Relaxed point defects in AlSi29C29N (Cm)

Each is one defect in a periodic cell, named by the atoms that it adds and removes. Nearby atoms may have rearranged, and its site needn't be the most stable one. Unless it was free, the lattice is the bulk crystal's, which may come from another functional.

One interstitial C atom (Al3C88N3Si87, charge +4), loosely relaxed in r2SCAN:
181
Lattice="0 9.2288 0 13.3233 4.6144 0.0046 -0.0052 0 -15.14" pbc="T T T"
Si 2.64 1.538 -15.125
Si 5.382 3.004 -15.096
Si 8.036 4.606 -15.127
Si 8.035 7.701 -15.127
Si 5.378 9.293 -15.099
Si 7.99 10.767 -15.129
Si 2.567 4.448 -15.023
Si 5.547 6.152 -15.023
Si 2.566 7.859 -15.022
C 5.321 3.086 -13.251
C 10.672 6.153 -13.27
C 5.321 9.219 -13.251
C 10.679 9.234 -13.271
C 7.994 10.768 -13.25
C 10.68 12.302 -13.271
C 2.648 1.538 -13.24
C 2.657 4.601 -13.206
C 8.007 4.615 -13.245
C 13.305 4.619 -13.188
C 0.012 6.153 -13.223
C 5.355 6.153 -13.207
C 2.657 7.705 -13.205
C 8.007 7.692 -13.245
C 13.305 7.688 -13.188
Si 4.411 1.538 -12.601
Si 1.736 3.056 -12.571
Si 7.126 3.081 -12.604
Si 4.441 4.611 -12.583
Si 9.794 4.613 -12.616
Si 1.753 6.153 -12.584
Si 7.149 6.153 -12.574
Si 12.436 6.153 -12.58
Si 4.441 7.695 -12.583
Si 9.794 7.693 -12.616
Si 1.736 9.249 -12.571
Si 7.125 9.226 -12.604
Si 12.447 9.224 -12.59
Si 9.787 10.768 -12.619
Si 12.447 12.311 -12.59
C 1.775 3.074 -10.695
C 7.105 3.077 -10.724
C 4.442 4.615 -10.714
C 9.778 4.613 -10.727
C 1.779 6.153 -10.706
C 7.116 6.153 -10.706
C 12.428 6.153 -10.692
C 4.442 7.69 -10.714
C 9.778 7.693 -10.726
C 1.775 9.232 -10.695
C 7.105 9.228 -10.725
C 12.433 9.234 -10.702
C 4.441 10.767 -10.722
C 9.774 10.767 -10.729
C 12.433 12.3 -10.701
Si 2.661 1.539 -10.075
Si 5.334 3.074 -10.089
Si 2.66 4.613 -10.079
Si 8.006 4.611 -10.09
Si 13.312 4.615 -10.073
Si 5.337 6.153 -10.085
Si 10.66 6.153 -10.081
Si 2.66 7.693 -10.079
Si 8.006 7.695 -10.09
Si 13.312 7.691 -10.073
Si 5.334 9.231 -10.09
Si 10.662 9.232 -10.085
Si 8 10.767 -10.097
Si 13.316 10.767 -10.075
Si 10.662 12.303 -10.086
C 2.664 1.54 -8.185
C 5.329 3.076 -8.199
C 2.662 4.615 -8.187
C 7.996 4.612 -8.2
C 13.317 4.615 -8.179
C -0.003 6.154 -8.185
C 5.331 6.154 -8.197
C 10.653 6.153 -8.187
C 2.662 7.693 -8.187
C 7.996 7.695 -8.199
C 13.317 7.693 -8.179
C 5.329 9.232 -8.2
C 10.656 9.23 -8.189
C 7.994 10.768 -8.202
C 10.657 12.305 -8.189
Si 4.44 1.539 -7.579
Si 1.767 3.076 -7.574
Si 7.108 3.076 -7.581
Si 4.441 4.614 -7.587
Si 9.77 4.614 -7.573
Si 1.769 6.154 -7.579
Si 7.114 6.153 -7.586
Si 12.429 6.154 -7.564
Si 4.441 7.693 -7.587
Si 9.77 7.692 -7.572
Si 1.767 9.233 -7.574
Si 7.107 9.231 -7.582
Si 12.432 9.23 -7.565
Si 9.768 10.768 -7.573
Si 12.432 12.306 -7.565
C 4.439 1.539 -5.674
C 1.765 3.072 -5.671
C 7.104 3.076 -5.677
C 4.442 4.613 -5.682
C 9.77 4.613 -5.672
C 1.768 6.153 -5.669
C 7.115 6.153 -5.687
C 12.43 6.153 -5.656
C 4.442 7.693 -5.682
C 9.77 7.692 -5.672
C 1.765 9.234 -5.671
C 7.104 9.23 -5.677
C 12.431 9.23 -5.652
C 9.766 10.767 -5.671
C 12.432 12.305 -5.652
Si 2.661 1.539 -5.068
Si 5.332 3.074 -5.08
Si 2.659 4.606 -5.1
Si 7.996 4.613 -5.068
Si 5.345 6.153 -5.104
Si 10.65 6.153 -5.06
Si 2.658 7.701 -5.101
Si 7.996 7.694 -5.068
Si 5.332 9.233 -5.081
Si 10.65 9.23 -5.059
Si 7.991 10.768 -5.063
Si 13.313 10.768 -5.058
Si 10.65 12.305 -5.059
Si 13.312 4.618 -5.044
Si 13.312 7.689 -5.045
C 2.662 1.539 -3.168
C 2.658 4.604 -3.186
C 7.99 4.613 -3.16
C 5.347 6.154 -3.185
C 10.645 6.154 -3.153
C 2.658 7.703 -3.187
C 7.99 7.694 -3.16
C 10.648 9.232 -3.15
C 7.983 10.768 -3.153
C 10.648 12.304 -3.15
C 5.327 3.074 -3.146
C 13.31 4.617 -3.108
C 13.31 7.691 -3.109
C 5.327 9.234 -3.147
C 13.313 10.768 -3.085
Si 4.441 4.623 -2.673
Si 1.796 6.154 -2.67
Si 4.441 7.685 -2.674
Si 7.127 6.154 -2.555
Si 4.428 1.539 -2.55
Si 1.78 3.066 -2.545
Si 7.11 3.081 -2.547
Si 9.762 4.614 -2.545
Si 12.397 6.154 -2.538
Si 9.762 7.693 -2.545
Si 1.78 9.241 -2.545
Si 7.11 9.226 -2.547
Si 12.399 9.22 -2.54
Si 9.756 10.768 -2.546
Si 12.399 12.317 -2.54
C 1.801 3.043 -0.674
C 4.338 4.856 -0.667
C 2.105 6.155 -0.686
C 3.587 6.156 -0.727
N 12.317 6.154 -0.706
C 4.34 7.459 -0.663
N 12.351 9.239 -0.706
C 1.8 9.262 -0.674
N 12.351 12.296 -0.706
C 4.437 1.537 -0.636
C 7.099 3.1 -0.64
C 9.798 4.607 -0.644
C 7.189 6.153 -0.646
C 9.797 7.7 -0.644
C 7.098 9.207 -0.64
C 9.771 10.768 -0.644
Al 13.265 4.635 -0.006
Si 10.643 6.154 -0.011
Al 13.265 7.672 -0.006
Si 10.646 9.235 -0.009
Al 13.261 10.768 -0.023
Si 10.646 12.301 -0.009

One interstitial C atom (Al3C88N3Si87, charge -2), loosely relaxed in r2SCAN:
181
Lattice="0 9.2288 0 13.3233 4.6144 0.0046 -0.0052 0 -15.14" pbc="T T T"
Si 5.314 3.075 -15.133
Si 7.958 4.608 -15.127
Si 10.595 6.123 -15.091
Si 5.329 6.156 -15.134
Si 7.988 7.691 -15.128
Si 5.332 9.219 -15.133
Si 10.575 9.267 -15.083
Si 7.953 10.779 -15.125
Al 13.286 10.802 -15.102
Al 13.292 13.815 -15.11
C 2.647 1.533 -13.251
C 2.646 4.616 -13.253
C 13.281 7.694 -13.286
C 5.311 3.076 -13.235
C 7.973 4.612 -13.23
C 5.316 6.154 -13.235
C 10.625 6.151 -13.218
C 2.649 7.688 -13.244
C 7.975 7.691 -13.23
C 5.316 9.225 -13.234
C 10.62 9.234 -13.213
C 7.971 10.772 -13.228
C 10.652 12.307 -13.246
C 13.295 13.832 -13.154
C 13.293 10.781 -13.15
Si 1.723 3.075 -12.667
Si 4.413 1.537 -12.623
Si 7.08 3.078 -12.605
Si 4.412 4.614 -12.623
Si 9.754 4.611 -12.602
Si 1.748 6.153 -12.618
Si 7.085 6.152 -12.608
Si 12.435 6.168 -12.624
Si 4.416 7.689 -12.615
Si 9.747 7.691 -12.595
Si 1.75 9.225 -12.62
Si 7.085 9.229 -12.607
Si 12.432 9.216 -12.622
Si 9.752 10.774 -12.599
Si 12.429 12.307 -12.568
C 4.432 1.536 -10.724
C 1.76 3.074 -10.737
C 7.09 3.076 -10.709
C 4.431 4.614 -10.724
C 9.755 4.608 -10.707
C 1.766 6.155 -10.714
C 7.093 6.153 -10.712
C 12.414 6.157 -10.707
C 4.426 7.689 -10.713
C 9.752 7.691 -10.707
C 1.767 9.223 -10.716
C 7.093 9.227 -10.711
C 12.414 9.224 -10.705
C 9.754 10.774 -10.704
C 12.407 12.305 -10.677
Si 2.65 1.532 -10.11
Si 5.31 3.076 -10.093
Si 2.649 4.616 -10.109
Si 7.979 4.615 -10.084
Si 13.308 4.615 -10.087
Si 5.313 6.152 -10.091
Si 10.646 6.153 -10.088
Si 2.646 7.689 -10.083
Si 7.981 7.69 -10.082
Si 13.308 7.691 -10.091
Si 5.313 9.227 -10.091
Si 10.647 9.229 -10.085
Si 7.979 10.767 -10.083
Si 13.307 10.764 -10.084
Si 10.648 12.306 -10.063
C 2.665 1.524 -8.222
C 5.318 3.076 -8.198
C 2.663 4.625 -8.22
C 7.982 4.614 -8.189
C 13.313 4.612 -8.189
C 5.32 6.155 -8.195
C 10.637 6.152 -8.198
C 2.65 7.69 -8.182
C 7.985 7.69 -8.188
C 13.319 7.69 -8.193
C 5.321 9.224 -8.195
C 10.64 9.23 -8.193
C 7.982 10.767 -8.189
C 13.312 10.768 -8.184
C 10.646 12.306 -8.169
Si 1.801 3.073 -7.611
Si 7.092 3.076 -7.564
Si 4.431 4.617 -7.569
Si 9.759 4.616 -7.554
Si 1.76 6.145 -7.556
Si 12.417 6.144 -7.572
Si 7.095 6.154 -7.563
Si 4.426 7.69 -7.56
Si 9.763 7.691 -7.558
Si 1.76 9.234 -7.557
Si 7.095 9.226 -7.563
Si 12.42 9.233 -7.562
Si 4.432 10.762 -7.57
Si 9.759 10.767 -7.553
Si 12.432 12.307 -7.536
C 1.856 3.07 -5.773
C 7.098 3.078 -5.672
C 4.45 4.62 -5.68
C 9.759 4.616 -5.661
C 1.757 6.143 -5.654
C 7.104 6.157 -5.669
C 12.409 6.152 -5.705
C 4.432 7.689 -5.665
C 9.766 7.692 -5.659
C 1.759 9.233 -5.655
C 7.106 9.224 -5.67
C 12.414 9.226 -5.683
C 4.455 10.757 -5.681
C 9.759 10.769 -5.66
C 12.435 12.309 -5.627
Si 0.089 3.063 -5.148
Si 2.669 1.539 -5.044
Si 5.319 3.075 -5.042
Si 2.662 4.604 -5.046
Si 7.982 4.615 -5.04
Si 13.306 4.662 -4.988
Si 5.327 6.153 -5.04
Si 10.663 6.154 -5.039
Si 2.645 7.688 -5.032
Si 7.996 7.691 -5.034
Si 5.331 9.224 -5.039
Si 10.658 9.232 -5.031
Si 13.303 10.733 -4.993
Si 7.98 10.769 -5.04
Si 10.652 12.308 -5.031
C 0.486 2.967 -3.487
C 2.797 1.471 -3.168
C 2.759 4.658 -3.166
C 5.33 3.078 -3.145
C 7.961 4.608 -3.145
C 13.283 4.645 -3.058
C 10.591 6.12 -3.144
C 5.355 6.169 -3.147
C 2.647 7.684 -3.149
C 8.006 7.69 -3.138
C 5.366 9.2 -3.146
C 10.559 9.285 -3.136
C 13.28 10.75 -3.068
C 7.949 10.782 -3.145
C 10.625 12.311 -3.124
Si 1.99 3.053 -2.585
Si 7.076 3.081 -2.517
Si 4.479 4.639 -2.514
Si 9.717 4.61 -2.519
Si 1.784 6.123 -2.503
Si 7.109 6.165 -2.518
Si 4.434 7.687 -2.518
Si 9.774 7.696 -2.512
Si 1.795 9.249 -2.507
Si 7.113 9.215 -2.517
Si 4.501 10.733 -2.512
Si 9.699 10.792 -2.515
Si 12.398 12.311 -2.495
Si 12.285 6.117 -2.373
C 12.899 7.743 -2.329
Si 12.243 9.338 -2.348
C 1.922 3.063 -0.699
N 12.301 12.307 -0.67
C 7.085 3.08 -0.618
C 4.477 4.626 -0.619
C 9.725 4.606 -0.615
N 12.221 5.983 -0.553
C 1.817 6.144 -0.642
C 7.114 6.158 -0.618
C 4.459 7.687 -0.62
C 9.781 7.693 -0.604
C 1.825 9.224 -0.644
C 7.116 9.223 -0.617
C 4.485 10.75 -0.617
C 9.715 10.789 -0.612
N 12.197 9.415 -0.539
Al 13.272 7.701 -0.312
Si 2.681 1.535 -0.022
Si 2.674 4.603 -0.025
Si 2.665 7.685 -0.015
Si 10.621 12.309 -0.001

One interstitial C atom (Al3C88N3Si87, charge -4), loosely relaxed in r2SCAN:
181
Lattice="0 9.2288 0 13.3233 4.6144 0.0046 -0.0052 0 -15.14" pbc="T T T"
Si 10.583 6.214 -15.092
Al 13.304 7.751 -15.097
C 5.336 3.064 -13.253
C 10.665 9.228 -13.258
C 2.666 1.538 -13.246
C 2.671 4.594 -13.249
C 7.993 4.609 -13.246
C 13.293 4.628 -13.248
C 5.337 6.135 -13.243
C 10.629 6.16 -13.219
C 2.672 7.663 -13.235
C 7.982 7.692 -13.24
C 5.326 9.22 -13.248
C 7.993 10.759 -13.249
C 13.314 10.756 -13.176
C 10.645 12.306 -13.24
C 13.314 7.707 -13.149
Si 1.747 9.22 -12.678
Si 1.767 3.069 -12.623
Si 7.103 3.069 -12.627
Si 4.435 4.6 -12.629
Si 9.766 4.612 -12.616
Si 1.767 6.135 -12.634
Si 7.102 6.146 -12.619
Si 12.442 6.15 -12.625
Si 4.432 7.676 -12.63
Si 9.764 7.699 -12.61
Si 7.092 9.227 -12.621
Si 12.447 9.235 -12.587
Si 4.429 10.758 -12.636
Si 9.774 10.766 -12.629
Si 12.45 12.317 -12.641
C 1.78 9.224 -10.752
C 1.777 3.078 -10.726
C 7.108 3.074 -10.726
C 4.446 4.607 -10.727
C 9.762 4.62 -10.727
C 1.782 6.138 -10.733
C 7.106 6.151 -10.719
C 12.42 6.158 -10.717
C 4.45 7.684 -10.733
C 9.765 7.699 -10.713
C 7.101 9.226 -10.721
C 12.416 9.227 -10.697
C 4.451 10.763 -10.74
C 9.763 10.757 -10.733
C 12.423 12.303 -10.727
Si 2.666 1.544 -10.132
Si 5.328 3.071 -10.101
Si 2.663 4.607 -10.097
Si 7.994 4.613 -10.094
Si 13.318 4.618 -10.129
Si 0.001 6.146 -10.114
Si 5.325 6.149 -10.093
Si 10.66 6.155 -10.094
Si 2.663 7.678 -10.124
Si 7.992 7.691 -10.089
Si 13.318 7.692 -10.093
Si 5.321 9.223 -10.097
Si 10.661 9.233 -10.074
Si 7.993 10.763 -10.097
Si 10.648 12.304 -10.122
C 2.681 1.564 -8.262
C 0.002 9.229 -8.25
C 10.621 12.305 -8.253
C -0.003 3.082 -8.199
C 5.335 3.076 -8.206
C 2.667 4.61 -8.209
C 7.992 4.616 -8.2
C 0.009 6.14 -8.238
C 5.328 6.152 -8.198
C 10.655 6.158 -8.198
C 2.673 7.673 -8.247
C 7.992 7.691 -8.194
C 5.323 9.222 -8.203
C 10.66 9.232 -8.181
C 7.988 10.764 -8.201
Si 1.817 9.236 -7.673
Si 12.41 12.279 -7.664
Si 4.436 1.537 -7.581
Si 1.773 3.075 -7.573
Si 7.105 3.076 -7.569
Si 4.435 4.612 -7.568
Si 9.773 4.616 -7.574
Si 1.775 6.153 -7.566
Si 7.099 6.152 -7.563
Si 12.443 6.156 -7.577
Si 9.774 7.695 -7.553
Si 7.095 9.227 -7.565
Si 9.769 10.77 -7.569
Si 4.42 7.685 -7.541
Si 12.452 9.246 -7.52
C 1.856 9.281 -5.873
C 12.349 12.284 -5.863
C 1.77 3.075 -5.677
C 7.113 3.077 -5.676
C 4.45 4.604 -5.679
C 9.768 4.629 -5.679
C 1.797 6.121 -5.706
C 7.103 6.151 -5.672
C 12.443 6.157 -5.671
C 4.408 7.684 -5.664
C 9.778 7.696 -5.66
C 7.099 9.228 -5.674
C 4.452 10.767 -5.691
C 9.763 10.767 -5.677
C 12.461 9.269 -5.632
Si 0.056 9.163 -5.317
Si 2.652 1.519 -5.083
Si 2.659 4.612 -5.051
Si 5.3 9.201 -5.05
Si 10.681 12.314 -5.084
Si 5.33 3.066 -5.049
Si 8.002 4.616 -5.045
Si 5.307 6.164 -5.045
Si 10.68 6.156 -5.026
Si 7.994 7.692 -5.048
Si 13.313 7.71 -5.009
Si 10.697 9.245 -5.039
Si 7.998 10.763 -5.048
Si 0.095 6.391 -4.912
Si 2.454 7.717 -4.944
C 0.581 8.223 -3.961
C 2.628 1.465 -3.199
C 5.338 3.038 -3.156
C 2.682 4.548 -3.161
C 7.976 7.692 -3.154
C 5.341 9.207 -3.152
C 8.019 10.764 -3.153
C 10.729 12.323 -3.182
C 8.03 4.595 -3.147
C 5.38 6.103 -3.15
C 10.63 6.19 -3.126
C 2.79 7.589 -3.086
C 13.291 7.681 -3.09
C 10.654 9.23 -3.13
C 0.015 6.05 -2.995
Si 1.645 9.106 -2.59
Si 12.604 12.411 -2.643
Si 1.776 3.006 -2.52
Si 7.116 3.063 -2.533
Si 4.45 4.579 -2.533
Si 9.825 4.608 -2.524
Si 1.831 6.097 -2.481
Si 7.13 6.126 -2.529
Si 4.497 7.637 -2.499
Si 9.735 7.708 -2.523
Si 7.102 9.233 -2.53
Si 12.422 9.204 -2.483
Si 4.401 10.721 -2.541
Si 9.814 10.799 -2.539
Si 12.346 6.249 -2.342
C 13.202 4.809 -2.122
C 1.832 3.038 -0.651
N 12.313 9.237 -0.663
C 7.131 3.073 -0.633
C 4.482 4.589 -0.631
C 9.805 4.622 -0.616
C 1.868 6.11 -0.618
C 7.139 6.135 -0.626
C 4.525 7.651 -0.607
C 9.715 7.727 -0.624
C 1.961 9.167 -0.606
C 7.104 9.236 -0.63
C 4.477 10.76 -0.639
C 9.768 10.775 -0.633
N 12.292 12.199 -0.565
N 12.182 6.419 -0.506
Al 13.293 4.641 -0.205
Si 2.68 1.482 -0.027
Si 5.348 3.057 -0.019
Si 2.685 4.575 -0.02
Si 8.023 4.604 -0.008
Si 5.362 6.123 -0.004
Si 2.716 7.663 -0.007
Si 7.969 7.703 -0.004
Si 5.33 9.218 -0.011
Si 10.644 9.237 -0.015
Si 8 10.762 -0.013
Al 13.311 10.775 -0.022
Si 10.682 12.292 0.002

One interstitial C atom (Al3C88N3Si87, charge +1, atomic moments summing to 0.5 μB), loosely relaxed in r2SCAN:
181
Lattice="0 9.2288 0 13.3233 4.6144 0.0046 -0.0052 0 -15.14" pbc="T T T"
Si 7.995 4.614 -15.135
C 0.552 9.145 -13.573
C 2.755 1.594 -13.256
C 10.579 6.188 -13.264
C 2.76 7.645 -13.253
C 10.655 9.226 -13.257
C 10.559 12.257 -13.27
C 5.354 3.097 -13.245
C 2.646 4.62 -13.24
C 7.993 4.615 -13.242
C 5.355 6.135 -13.244
C 7.964 7.7 -13.245
C 13.291 7.673 -13.175
C 5.33 9.23 -13.243
C 7.959 10.754 -13.245
C 13.284 10.781 -13.176
C 12.733 4.616 -12.931
Si 4.494 1.57 -12.616
Si 1.768 3.072 -12.608
Si 7.106 3.084 -12.613
Si 4.434 4.617 -12.618
Si 9.742 4.612 -12.614
Si 7.107 6.145 -12.612
Si 1.765 6.167 -12.61
Si 4.497 7.663 -12.614
Si 9.717 7.715 -12.62
Si 2.065 9.238 -12.622
Si 7.082 9.228 -12.614
Si 12.434 9.227 -12.583
Si 9.71 10.734 -12.621
Si 12.262 6.316 -12.482
Si 12.242 12.141 -12.507
C 4.448 1.543 -10.718
C 1.77 3.078 -10.705
C 7.105 3.078 -10.717
C 4.438 4.617 -10.719
C 9.769 4.616 -10.714
C 1.77 6.158 -10.706
C 7.105 6.152 -10.717
C 4.448 7.689 -10.717
C 9.758 7.695 -10.717
C 1.788 9.235 -10.747
C 7.099 9.229 -10.718
C 12.421 9.231 -10.685
C 9.758 10.763 -10.719
C 12.402 12.287 -10.653
C 12.401 6.184 -10.635
Si 2.669 1.55 -10.086
Si -0.001 3.096 -10.054
Si 5.328 3.082 -10.089
Si 2.664 4.618 -10.087
Si 7.986 4.615 -10.088
Si 13.318 4.619 -10.097
Si -0.001 6.142 -10.062
Si 5.328 6.15 -10.089
Si 2.668 7.688 -10.088
Si 7.982 7.694 -10.087
Si 5.327 9.231 -10.088
Si 10.648 9.23 -10.073
Si 7.982 10.766 -10.087
Si 10.628 12.302 -10.055
Si 10.628 6.159 -10.05
C -0.001 0.002 -8.198
C 2.661 1.541 -8.19
C -0.002 3.083 -8.167
C 5.327 3.081 -8.196
C 2.661 4.618 -8.189
C 7.99 4.615 -8.193
C -0.004 6.153 -8.172
C 5.327 6.153 -8.196
C 10.644 6.154 -8.165
C 2.661 7.695 -8.191
C 7.988 7.692 -8.192
C 5.326 9.231 -8.196
C 10.651 9.229 -8.177
C 7.988 10.768 -8.192
C 10.645 12.306 -8.168
Si 4.442 1.541 -7.572
Si 1.775 3.082 -7.557
Si 7.099 3.078 -7.568
Si 4.439 4.617 -7.568
Si 9.756 4.615 -7.551
Si 1.775 6.154 -7.56
Si 7.099 6.153 -7.568
Si 12.433 6.154 -7.555
Si 4.441 7.692 -7.572
Si 9.758 7.695 -7.554
Si 1.774 9.232 -7.564
Si 7.099 9.23 -7.568
Si 9.758 10.764 -7.556
Si 12.433 12.308 -7.556
Si 12.43 9.231 -7.546
C 4.445 1.54 -5.68
C 1.773 3.08 -5.663
C 7.105 3.078 -5.673
C 4.441 4.616 -5.675
C 9.765 4.614 -5.66
C 1.772 6.152 -5.664
C 7.105 6.153 -5.673
C 4.444 7.691 -5.68
C 9.766 7.693 -5.661
C 1.773 9.23 -5.663
C 7.104 9.229 -5.674
C 9.765 10.765 -5.662
C 12.434 6.151 -5.647
C 12.431 9.23 -5.646
C 12.433 12.307 -5.647
Si 2.674 1.546 -5.056
Si 2.673 7.687 -5.056
Si 5.327 9.23 -5.051
Si 0.001 0 -5.031
Si 0.001 3.079 -5.033
Si 5.329 3.079 -5.048
Si 2.669 4.616 -5.043
Si 7.986 4.615 -5.046
Si 0.001 6.15 -5.033
Si 5.329 6.152 -5.048
Si 10.649 6.153 -5.047
Si 7.985 7.691 -5.047
Si 10.652 9.229 -5.041
Si 7.985 10.767 -5.048
Si 10.648 12.304 -5.048
C 2.681 1.553 -3.178
C 5.336 3.082 -3.154
C 2.669 4.617 -3.157
C 5.336 6.15 -3.154
C 2.681 7.681 -3.177
C 7.989 7.691 -3.151
C 5.333 9.23 -3.157
C 7.988 10.767 -3.152
C 7.993 4.615 -3.15
C 10.645 6.153 -3.147
C 13.318 7.694 -3.102
C -0.001 9.228 -3.086
C 10.651 9.228 -3.141
C 13.318 10.763 -3.103
C 10.643 12.303 -3.149
Si 1.849 9.232 -2.557
Si 4.457 1.543 -2.527
Si 1.807 3.078 -2.511
Si 7.105 3.078 -2.524
Si 4.447 4.616 -2.519
Si 9.756 4.614 -2.531
Si 1.806 6.155 -2.511
Si 7.105 6.151 -2.524
Si 12.4 6.168 -2.543
Si 4.457 7.688 -2.527
Si 9.753 7.693 -2.533
Si 7.102 9.229 -2.527
Si 12.41 9.228 -2.518
Si 9.751 10.762 -2.534
Si 12.397 12.286 -2.547
N 12.326 6.151 -0.704
C 1.938 9.235 -0.718
N 12.332 9.226 -0.687
N 12.315 12.292 -0.712
C 1.842 3.075 -0.65
C 7.133 3.079 -0.628
C 4.471 4.615 -0.623
C 9.788 4.613 -0.63
C 7.133 6.149 -0.629
C 1.841 6.16 -0.649
C 4.496 7.684 -0.635
C 9.784 7.691 -0.637
C 7.127 9.227 -0.633
C 4.496 10.775 -0.635
C 9.779 10.76 -0.639
Al 0.047 9.211 -0.323
Si 2.72 1.554 -0.029
Si 5.356 3.083 -0.002
Si 2.681 4.617 -0.008
Si 5.356 6.147 -0.002
Si 10.637 6.157 -0.015
Si 2.72 7.683 -0.026
Si 7.993 7.692 0.001
Al 13.315 7.679 -0.012
Si 5.351 9.229 -0.004
Si 10.646 9.227 -0.013
Si 7.991 10.763 0.001
Al 13.314 10.776 -0.011
Si 10.628 12.293 -0.019

One interstitial C atom (Al3C88N3Si87, charge +3, atomic moments summing to 0.5 μB), relaxed in r2SCAN:
181
Lattice="0 9.2288 0 13.3233 4.6144 0.0046 -0.0052 0 -15.14" pbc="T T T"
Si 2.646 1.538 -15.132
Si 5.354 3.04 -15.099
Si 8.027 4.605 -15.131
Si 8.026 7.702 -15.131
Si 5.355 9.265 -15.099
Si 7.98 10.768 -15.133
Si 2.58 4.472 -15.035
Si 5.517 6.153 -15.039
Si 2.58 7.833 -15.035
C 10.672 6.153 -13.269
C 10.678 9.234 -13.271
C 7.994 10.768 -13.25
C 10.678 12.302 -13.271
C 2.651 1.539 -13.241
C 5.323 3.083 -13.242
C 2.659 4.605 -13.211
C 8.005 4.614 -13.246
C 13.304 4.618 -13.188
C 0.006 6.153 -13.216
C 5.349 6.154 -13.215
C 2.659 7.702 -13.211
C 8.005 7.693 -13.246
C 13.304 7.689 -13.188
C 5.323 9.224 -13.242
Si 4.417 1.539 -12.6
Si 1.74 3.058 -12.579
Si 7.12 3.079 -12.606
Si 4.44 4.611 -12.587
Si 9.791 4.613 -12.619
Si 1.753 6.153 -12.588
Si 7.142 6.154 -12.584
Si 12.437 6.153 -12.582
Si 4.44 7.696 -12.587
Si 9.791 7.694 -12.619
Si 1.74 9.248 -12.579
Si 7.12 9.228 -12.606
Si 12.446 9.227 -12.591
Si 9.784 10.768 -12.623
Si 12.446 12.309 -12.591
C 4.44 1.539 -10.719
C 1.775 3.074 -10.699
C 7.106 3.078 -10.724
C 4.442 4.616 -10.714
C 9.778 4.613 -10.727
C 1.779 6.153 -10.707
C 7.115 6.153 -10.711
C 12.428 6.153 -10.693
C 4.442 7.69 -10.714
C 9.778 7.693 -10.727
C 1.775 9.231 -10.699
C 7.106 9.229 -10.724
C 12.431 9.233 -10.7
C 9.773 10.767 -10.73
C 12.432 12.301 -10.701
Si 2.661 1.539 -10.077
Si 5.333 3.075 -10.089
Si 2.661 4.614 -10.08
Si 8.004 4.612 -10.092
Si 13.313 4.614 -10.074
Si 5.336 6.153 -10.086
Si 10.66 6.153 -10.082
Si 2.661 7.693 -10.08
Si 8.004 7.695 -10.092
Si 13.313 7.692 -10.074
Si 5.333 9.231 -10.089
Si 10.661 9.232 -10.086
Si 7.999 10.768 -10.096
Si 13.316 10.767 -10.076
Si 10.661 12.303 -10.086
C 2.663 1.539 -8.188
C 5.329 3.076 -8.2
C 2.662 4.615 -8.189
C 7.996 4.613 -8.201
C 13.318 4.615 -8.18
C -0.003 6.154 -8.185
C 5.331 6.154 -8.199
C 10.654 6.153 -8.187
C 2.662 7.693 -8.189
C 7.996 7.694 -8.201
C 13.318 7.692 -8.18
C 5.329 9.231 -8.199
C 10.656 9.23 -8.189
C 7.994 10.768 -8.202
C 10.656 12.305 -8.189
Si 4.44 1.539 -7.578
Si 1.769 3.076 -7.572
Si 7.107 3.076 -7.58
Si 4.441 4.615 -7.582
Si 9.77 4.614 -7.571
Si 1.771 6.154 -7.574
Si 7.111 6.153 -7.584
Si 12.431 6.154 -7.562
Si 4.441 7.693 -7.582
Si 9.769 7.692 -7.571
Si 1.769 9.232 -7.572
Si 7.107 9.23 -7.58
Si 12.432 9.23 -7.564
Si 9.768 10.767 -7.572
Si 12.432 12.306 -7.564
C 4.439 1.538 -5.679
C 1.767 3.073 -5.671
C 7.105 3.076 -5.679
C 4.443 4.613 -5.683
C 9.769 4.613 -5.671
C 1.77 6.153 -5.67
C 7.113 6.153 -5.687
C 12.431 6.153 -5.654
C 4.443 7.693 -5.683
C 9.769 7.692 -5.671
C 1.767 9.233 -5.671
C 7.105 9.23 -5.679
C 12.432 9.23 -5.653
C 9.766 10.767 -5.67
C 12.432 12.305 -5.654
Si 2.663 1.538 -5.065
Si 5.331 3.073 -5.072
Si 2.662 4.608 -5.086
Si 7.993 4.613 -5.065
Si 5.34 6.153 -5.09
Si 10.651 6.153 -5.058
Si 2.662 7.698 -5.086
Si 7.993 7.693 -5.065
Si 5.331 9.233 -5.072
Si 10.651 9.23 -5.057
Si 7.989 10.768 -5.06
Si 13.316 10.768 -5.05
Si 10.651 12.304 -5.057
Si 13.316 4.616 -5.042
Si 13.316 7.69 -5.042
C 2.662 1.539 -3.167
C 5.328 3.071 -3.155
C 2.661 4.607 -3.185
C 7.991 4.613 -3.159
C 5.346 6.153 -3.184
C 10.646 6.154 -3.152
C 2.662 7.7 -3.185
C 7.991 7.694 -3.159
C 5.328 9.236 -3.156
C 7.984 10.768 -3.152
C 13.311 4.617 -3.107
C 13.312 7.691 -3.107
C 10.649 9.232 -3.149
C 13.312 10.768 -3.097
C 10.649 12.304 -3.15
Si 4.444 4.62 -2.631
Si 1.798 6.153 -2.63
Si 7.119 6.153 -2.556
Si 4.444 7.687 -2.631
Si 4.432 1.539 -2.548
Si 1.787 3.072 -2.543
Si 7.103 3.08 -2.546
Si 9.761 4.614 -2.544
Si 12.4 6.154 -2.537
Si 9.761 7.693 -2.544
Si 1.788 9.235 -2.543
Si 7.103 9.227 -2.545
Si 12.404 9.225 -2.54
Si 9.755 10.768 -2.544
Si 12.404 12.311 -2.54
C 3.587 6.154 -0.776
C 1.807 3.051 -0.67
C 4.366 4.802 -0.687
C 2.052 6.153 -0.696
N 12.319 6.153 -0.705
C 4.368 7.505 -0.687
N 12.354 9.243 -0.705
C 1.807 9.253 -0.67
N 12.354 12.291 -0.705
C 4.44 1.538 -0.633
C 7.092 3.1 -0.638
C 9.796 4.607 -0.643
C 7.178 6.153 -0.645
C 9.796 7.7 -0.643
C 7.092 9.208 -0.637
C 9.769 10.768 -0.643
Al 13.271 4.63 -0.01
Si 10.644 6.154 -0.012
Al 13.272 7.677 -0.01
Si 10.65 9.238 -0.011
Al 13.301 10.768 -0.021
Si 10.65 12.298 -0.011
